Relaxed structures: Ta5Mo4

In Ta5Mo4, one Ta atom in 20 (site 3 of 3) was replaced by V, Nb or Hf. All runs used one cell of 36 atoms, in which the atoms and the lattice relaxed.

V substituting for Ta (site 3 of 3) in Ta5Mo4 (P-3m1), 1 in 20, relaxed in r2SCAN:
{"group": "P3m1", "cell": {"a": 9.108, "c": 8.356}, "sites": [["Mo", "1a", 0, 0, 0.1109], ["Mo", "1b", "1/3", "2/3", 0.8839], ["Mo", "1c", "2/3", "1/3", 0.3389], ["Mo", "1c", "2/3", "1/3", 0.661], ["Mo", "3d", 0.001, 0.5005, 0.111], ["Mo", "3d", 0.1672, 0.3343, 0.339], ["Mo", "3d", 0.1687, 0.3373, 0.6604], ["Mo", "3d", 0.3331, 0.1665, 0.8887], ["Ta", "1a", 0, 0, 0.4346], ["Ta", "1a", 0, 0, 0.7817], ["Ta", "1b", "1/3", "2/3", 0.2207], ["Ta", "1c", "2/3", "1/3", 0.0003], ["Ta", "3d", 0.0011, 0.5005, 0.7809], ["Ta", "3d", 0.0043, 0.5022, 0.4352], ["Ta", "3d", 0.1671, 0.3341, 0.9996], ["Ta", "3d", 0.3336, 0.1668, 0.5661], ["Ta", "3d", 0.3337, 0.1668, 0.2186], ["V", "1b", "1/3", "2/3", 0.5691]]}

V substituting for Ta (site 3 of 3) in Ta5Mo4 (P-3m1), 1 in 20, relaxed in PBEsol:
{"group": "P3m1", "cell": {"a": 9.039, "c": 8.31}, "sites": [["Mo", "1a", 0, 0, 0.8842], ["Mo", "1b", "1/3", "2/3", 0.3383], ["Mo", "1b", "1/3", "2/3", 0.6618], ["Mo", "1c", "2/3", "1/3", 0.111], ["Mo", "3d", 0.1662, 0.3324, 0.1111], ["Mo", "3d", 0.3295, 0.1647, 0.6611], ["Mo", "3d", 0.3323, 0.1661, 0.3383], ["Mo", "3d", 0.5001, 0.0002, 0.8886], ["Ta", "1a", 0, 0, 0.2208], ["Ta", "1b", "1/3", "2/3", 0.0002], ["Ta", "1c", "2/3", "1/3", 0.4356], ["Ta", "1c", "2/3", "1/3", 0.7815], ["Ta", "3d", 0.0002, 0.5001, 0.5649], ["Ta", "3d", 0.0003, 0.5002, 0.2187], ["Ta", "3d", 0.1646, 0.3291, 0.4365], ["Ta", "3d", 0.1661, 0.3321, 0.7808], ["Ta", "3d", 0.3325, 0.1663, 0.9997], ["V", "1a", 0, 0, 0.5675]]}

Nb substituting for Ta (site 3 of 3) in Ta5Mo4 (P-3m1), 1 in 20, relaxed in r2SCAN:
{"group": "P3m1", "cell": {"a": 9.124, "c": 8.383}, "sites": [["Mo", "1a", 0, 0, 0.1107], ["Mo", "1b", "1/3", "2/3", 0.8886], ["Mo", "1c", "2/3", "1/3", 0.3385], ["Mo", "1c", "2/3", "1/3", 0.6617], ["Mo", "3d", 0, 0.5, 0.111], ["Mo", "3d", 0.1664, 0.3327, 0.3376], ["Mo", "3d", 0.1669, 0.3338, 0.6618], ["Mo", "3d", 0.3332, 0.1666, 0.8891], ["Nb", "1b", "1/3", "2/3", 0.5658], ["Ta", "1a", 0, 0, 0.434], ["Ta", "1a", 0, 0, 0.7818], ["Ta", "1b", "1/3", "2/3", 0.2178], ["Ta", "1c", "2/3", "1/3", 0.0005], ["Ta", "3d", 0.0007, 0.5004, 0.4338], ["Ta", "3d", 0.1667, 0.3333, 0.9997], ["Ta", "3d", 0.3333, 0.1667, 0.2182], ["Ta", "3d", 0.3334, 0.1667, 0.5663], ["Ta", "3d", 0.5005, 0.001, 0.7826]]}

Nb substituting for Ta (site 3 of 3) in Ta5Mo4 (P-3m1), 1 in 20, relaxed in PBEsol:
{"group": "P3m1", "cell": {"a": 9.055, "c": 8.338}, "sites": [["Mo", "1a", 0, 0, 0.8891], ["Mo", "1b", "1/3", "2/3", 0.1115], ["Mo", "1c", "2/3", "1/3", 0.3376], ["Mo", "1c", "2/3", "1/3", 0.6623], ["Mo", "3d", 0.0001, 0.5, 0.8889], ["Mo", "3d", 0.1664, 0.3328, 0.663], ["Mo", "3d", 0.1669, 0.3339, 0.3376], ["Mo", "3d", 0.3332, 0.1666, 0.111], ["Nb", "1b", "1/3", "2/3", 0.4354], ["Ta", "1a", 0, 0, 0.2183], ["Ta", "1a", 0, 0, 0.5647], ["Ta", "1b", "1/3", "2/3", 0.782], ["Ta", "1c", "2/3", "1/3", 0.9996], ["Ta", "3d", 0.0008, 0.5004, 0.5649], ["Ta", "3d", 0.1667, 0.3333, 0.0002], ["Ta", "3d", 0.3334, 0.1667, 0.7817], ["Ta", "3d", 0.3334, 0.1667, 0.4349], ["Ta", "3d", 0.5004, 0.0008, 0.2176]]}

Hf substituting for Ta (site 3 of 3) in Ta5Mo4 (P-3m1), 1 in 20, relaxed in r2SCAN:
{"group": "P3m1", "cell": {"a": 9.15, "c": 8.382}, "sites": [["Hf", "1b", "1/3", "2/3", 0.5674], ["Mo", "1a", 0, 0, 0.1109], ["Mo", "1b", "1/3", "2/3", 0.8934], ["Mo", "1c", "2/3", "1/3", 0.3369], ["Mo", "1c", "2/3", "1/3", 0.6625], ["Mo", "3d", 0.1644, 0.3288, 0.6625], ["Mo", "3d", 0.1666, 0.3332, 0.3383], ["Mo", "3d", 0.3336, 0.1668, 0.8896], ["Mo", "3d", 0.5003, 0.0006, 0.1108], ["Ta", "1a", 0, 0, 0.4321], ["Ta", "1a", 0, 0, 0.7821], ["Ta", "1b", "1/3", "2/3", 0.2151], ["Ta", "1c", "2/3", "1/3", 0.999], ["Ta", "3d", 0.0002, 0.5001, 0.7822], ["Ta", "3d", 0.1665, 0.333, 0.0002], ["Ta", "3d", 0.3333, 0.1667, 0.2177], ["Ta", "3d", 0.3335, 0.1667, 0.5667], ["Ta", "3d", 0.5017, 0.0034, 0.4322]]}

Hf substituting for Ta (site 3 of 3) in Ta5Mo4 (P-3m1), 1 in 20, relaxed in PBEsol:
{"group": "P3m1", "cell": {"a": 9.079, "c": 8.332}, "sites": [["Hf", "1c", "2/3", "1/3", 0.434], ["Mo", "1a", 0, 0, 0.3369], ["Mo", "1a", 0, 0, 0.6635], ["Mo", "1b", "1/3", "2/3", 0.889], ["Mo", "1c", "2/3", "1/3", 0.1071], ["Mo", "3d", 0.0003, 0.5002, 0.6626], ["Mo", "3d", 0.004, 0.502, 0.3367], ["Mo", "3d", 0.1665, 0.333, 0.1106], ["Mo", "3d", 0.3328, 0.1664, 0.889], ["Ta", "1a", 0, 0, 0.0009], ["Ta", "1b", "1/3", "2/3", 0.2181], ["Ta", "1b", "1/3", "2/3", 0.5664], ["Ta", "1c", "2/3", "1/3", 0.7844], ["Ta", "3d", 0.0004, 0.5002, 0.9998], ["Ta", "3d", 0.1666, 0.3332, 0.4347], ["Ta", "3d", 0.1667, 0.3334, 0.7822], ["Ta", "3d", 0.3302, 0.1651, 0.5664], ["Ta", "3d", 0.3334, 0.1667, 0.2178]]}
